Relaxed structures: Mg2BeZn2Te5

A uniaxial stress strained Mg2BeZn2Te5 along [110]. Positive strain is tensile. Indices refer to the conventional cell of the ordered crystal (I-4m2). The atoms and the rest of the lattice relaxed, so that the only stress is the imposed one.

Mg2BeZn2Te5 (I-4m2), relaxed in optB86b-vdW (VASP):
{"group": "I-4m2", "cell": {"a": 4.326, "c": 31.319}, "sites": [["Be", "2a", 0, 0, 0], ["Mg", "4e", 0, 0, 0.195], ["Te", "2c", 0, 0.5, 0.25], ["Te", "4f", 0, 0.5, 0.0414], ["Te", "4f", 0, 0.5, 0.6398], ["Zn", "4e", 0, 0, 0.4093]]}

Mg2BeZn2Te5 (I-4m2), relaxed in MS0 (VASP):
{"group": "I-4m2", "cell": {"a": 4.321, "c": 31.242}, "sites": [["Be", "2a", 0, 0, 0], ["Mg", "4e", 0, 0, 0.1948], ["Te", "2c", 0, 0.5, 0.25], ["Te", "4f", 0, 0.5, 0.0419], ["Te", "4f", 0, 0.5, 0.6395], ["Zn", "4e", 0, 0, 0.409]]}

Mg2BeZn2Te5 (I-4m2), -0.8% uniaxial strain along [110], relaxed in PBEsol (Quantum ESPRESSO):
{"group": "F222", "cell": {"a": 6.021, "b": 6.089, "c": 31.226}, "sites": [["Be", "4a", 0, 0, 0], ["Mg", "8g", 0, 0, 0.1947], ["Te", "4c", 0.25, 0.25, 0.25], ["Te", "8h", 0.25, 0.25, 0.0413], ["Te", "8h", 0.25, 0.25, 0.6391], ["Zn", "8g", 0, 0, 0.4096]]}

Mg2BeZn2Te5 (I-4m2), -0.8% uniaxial strain along [110], relaxed in r2SCAN (VASP):
{"group": "F222", "cell": {"a": 6.07, "b": 6.139, "c": 31.328}, "sites": [["Be", "4a", 0, 0, 0], ["Mg", "8g", 0, 0, 0.195], ["Te", "4c", 0.25, 0.25, 0.25], ["Te", "8h", 0.25, 0.25, 0.0418], ["Te", "8h", 0.25, 0.25, 0.6399], ["Zn", "8g", 0, 0, 0.409]]}

Mg2BeZn2Te5 (I-4m2), -0.8% uniaxial strain along [110], relaxed in MS0 (VASP):
{"group": "F222", "cell": {"a": 6.06, "b": 6.148, "c": 31.28}, "sites": [["Be", "4a", 0, 0, 0], ["Mg", "8g", 0, 0, 0.1949], ["Te", "4c", 0.25, 0.25, 0.25], ["Te", "8h", 0.25, 0.25, 0.042], ["Te", "8h", 0.25, 0.25, 0.6396], ["Zn", "8g", 0, 0, 0.4088]]}

Mg2BeZn2Te5 (I-4m2), -1.6% uniaxial strain along [110], relaxed in HSE06 (VASP):
{"group": "F222", "cell": {"a": 6.016, "b": 6.15, "c": 31.512}, "sites": [["Be", "4a", 0, 0, 0], ["Mg", "8g", 0, 0, 0.1952], ["Te", "4c", 0.25, 0.25, 0.25], ["Te", "8h", 0.25, 0.25, 0.0414], ["Te", "8h", 0.25, 0.25, 0.6402], ["Zn", "8g", 0, 0, 0.409]]}

Mg2BeZn2Te5 (I-4m2), -1.6% uniaxial strain along [110], relaxed in PBEsol (Quantum ESPRESSO):
{"group": "F222", "cell": {"a": 5.972, "b": 6.109, "c": 31.311}, "sites": [["Be", "4a", 0, 0, 0], ["Mg", "8g", 0, 0, 0.1947], ["Te", "4c", 0.25, 0.25, 0.25], ["Te", "8h", 0.25, 0.25, 0.0413], ["Te", "8h", 0.25, 0.25, 0.6391], ["Zn", "8g", 0, 0, 0.4096]]}

Mg2BeZn2Te5 (I-4m2), -1.6% uniaxial strain along [110], relaxed in r2SCAN (VASP):
{"group": "F222", "cell": {"a": 6.021, "b": 6.158, "c": 31.411}, "sites": [["Be", "4a", 0, 0, 0], ["Mg", "8g", 0, 0, 0.195], ["Te", "4c", 0.25, 0.25, 0.25], ["Te", "8h", 0.25, 0.25, 0.0418], ["Te", "8h", 0.25, 0.25, 0.6399], ["Zn", "8g", 0, 0, 0.409]]}

Mg2BeZn2Te5 (I-4m2), -1.6% uniaxial strain along [110], relaxed in MS0 (VASP):
{"group": "F222", "cell": {"a": 6.011, "b": 6.175, "c": 31.319}, "sites": [["Be", "4a", 0, 0, 0], ["Mg", "8g", 0, 0, 0.1949], ["Te", "4c", 0.25, 0.25, 0.25], ["Te", "8h", 0.25, 0.25, 0.042], ["Te", "8h", 0.25, 0.25, 0.6397], ["Zn", "8g", 0, 0, 0.4087]]}

Mg2BeZn2Te5 (I-4m2), -2.4% uniaxial strain along [110], relaxed in PBEsol (Quantum ESPRESSO):
{"group": "F222", "cell": {"a": 5.924, "b": 6.128, "c": 31.397}, "sites": [["Be", "4a", 0, 0, 0], ["Mg", "8g", 0, 0, 0.1947], ["Te", "4c", 0.25, 0.25, 0.25], ["Te", "8h", 0.25, 0.25, 0.0413], ["Te", "8h", 0.25, 0.25, 0.6392], ["Zn", "8g", 0, 0, 0.4096]]}

Mg2BeZn2Te5 (I-4m2), -2.4% uniaxial strain along [110], relaxed in r2SCAN (VASP):
{"group": "F222", "cell": {"a": 5.972, "b": 6.178, "c": 31.496}, "sites": [["Be", "4a", 0, 0, 0], ["Mg", "8g", 0, 0, 0.1951], ["Te", "4c", 0.25, 0.25, 0.25], ["Te", "8h", 0.25, 0.25, 0.0419], ["Te", "8h", 0.25, 0.25, 0.64], ["Zn", "8g", 0, 0, 0.409]]}

Mg2BeZn2Te5 (I-4m2), -2.4% uniaxial strain along [110], relaxed in optB86b-vdW (VASP):
{"group": "F222", "cell": {"a": 5.972, "b": 6.178, "c": 31.583}, "sites": [["Be", "4a", 0, 0, 0], ["Mg", "8g", 0, 0, 0.195], ["Te", "4c", 0.25, 0.25, 0.25], ["Te", "8h", 0.25, 0.25, 0.0414], ["Te", "8h", 0.25, 0.25, 0.6398], ["Zn", "8g", 0, 0, 0.4092]]}

Mg2BeZn2Te5 (I-4m2), -2.4% uniaxial strain along [110], relaxed in MS0 (VASP):
{"group": "F222", "cell": {"a": 5.962, "b": 6.193, "c": 31.393}, "sites": [["Be", "4a", 0, 0, 0], ["Mg", "8g", 0, 0, 0.1949], ["Te", "4c", 0.25, 0.25, 0.25], ["Te", "8h", 0.25, 0.25, 0.042], ["Te", "8h", 0.25, 0.25, 0.6397], ["Zn", "8g", 0, 0, 0.4087]]}

Mg2BeZn2Te5 (I-4m2), -2.4% uniaxial strain along [110], other dimensions held, relaxed in HSE06 (VASP):
{"group": "F222", "cell": {"a": 5.967, "b": 6.114, "c": 31.351}, "sites": [["Be", "4a", 0, 0, 0], ["Mg", "8g", 0, 0, 0.1952], ["Te", "4c", 0.25, 0.25, 0.25], ["Te", "8h", 0.25, 0.25, 0.0414], ["Te", "8h", 0.25, 0.25, 0.6402], ["Zn", "8g", 0, 0, 0.409]]}

Mg2BeZn2Te5 (I-4m2), -2.4% uniaxial strain along [110], other dimensions held, relaxed in PBEsol (Quantum ESPRESSO):
{"group": "F222", "cell": {"a": 5.924, "b": 6.069, "c": 31.143}, "sites": [["Be", "4a", 0, 0, 0], ["Mg", "8g", 0, 0, 0.1947], ["Te", "4c", 0.25, 0.25, 0.25], ["Te", "8h", 0.25, 0.25, 0.0413], ["Te", "8h", 0.25, 0.25, 0.6392], ["Zn", "8g", 0, 0, 0.4096]]}

Mg2BeZn2Te5 (I-4m2), -2.4% uniaxial strain along [110], other dimensions held, relaxed in r2SCAN (VASP):
{"group": "F222", "cell": {"a": 5.972, "b": 6.119, "c": 31.248}, "sites": [["Be", "4a", 0, 0, 0], ["Mg", "8g", 0, 0, 0.195], ["Te", "4c", 0.25, 0.25, 0.25], ["Te", "8h", 0.25, 0.25, 0.0418], ["Te", "8h", 0.25, 0.25, 0.64], ["Zn", "8g", 0, 0, 0.409]]}

Mg2BeZn2Te5 (I-4m2), -2.4% uniaxial strain along [110], other dimensions held, relaxed in MS0 (VASP):
{"group": "F222", "cell": {"a": 5.962, "b": 6.109, "c": 31.274}, "sites": [["Be", "4a", 0, 0, 0], ["Mg", "8g", 0, 0, 0.1949], ["Te", "4c", 0.25, 0.25, 0.25], ["Te", "8h", 0.25, 0.25, 0.0419], ["Te", "8h", 0.25, 0.25, 0.6395], ["Zn", "8g", 0, 0, 0.4089]]}
